Relaxed crystal structures

Nb2Al (I4/mmm), relaxed in r2SCAN:
{"group": "I4/mmm", "cell": {"a": 3.465, "c": 8.716}, "sites": [["Al", "2a", 0, 0, 0], ["Nb", "4e", 0, 0, 0.335]]}

Ti2Al (I4/mmm), relaxed in r2SCANh:
{"group": "I4/mmm", "cell": {"a": 3.174, "c": 9.802}, "sites": [["Al", "2a", 0, 0, 0], ["Ti", "4e", 0, 0, 0.3335]]}

Ti2Al (I4/mmm), relaxed in r2SCAN:
{"group": "I4/mmm", "cell": {"a": 3.176, "c": 9.858}, "sites": [["Al", "2a", 0, 0, 0], ["Ti", "4e", 0, 0, 0.3332]]}

TiVAl (I4mm), no spin, relaxed in r2SCAN:
{"group": "I4mm", "cell": {"a": 3.194, "c": 8.965}, "sites": [["Al", "2a", 0, 0, 0], ["Ti", "2a", 0, 0, 0.3173], ["V", "2a", 0, 0, 0.6625]]}

V3Al2 (I4/mmm), relaxed in r2SCAN:
{"group": "I4/mmm", "cell": {"a": 3.107, "c": 14.868}, "sites": [["V", "2a", 0, 0, 0], ["Al", "4e", 0, 0, 0.395], ["V", "4e", 0, 0, 0.2095]]}

V2RhAl2 (I4/mmm), relaxed in r2SCAN:
{"group": "I4/mmm", "cell": {"a": 3.067, "c": 14.561}, "sites": [["Rh", "2a", 0, 0, 0], ["Al", "4e", 0, 0, 0.4003], ["V", "4e", 0, 0, 0.2131]]}
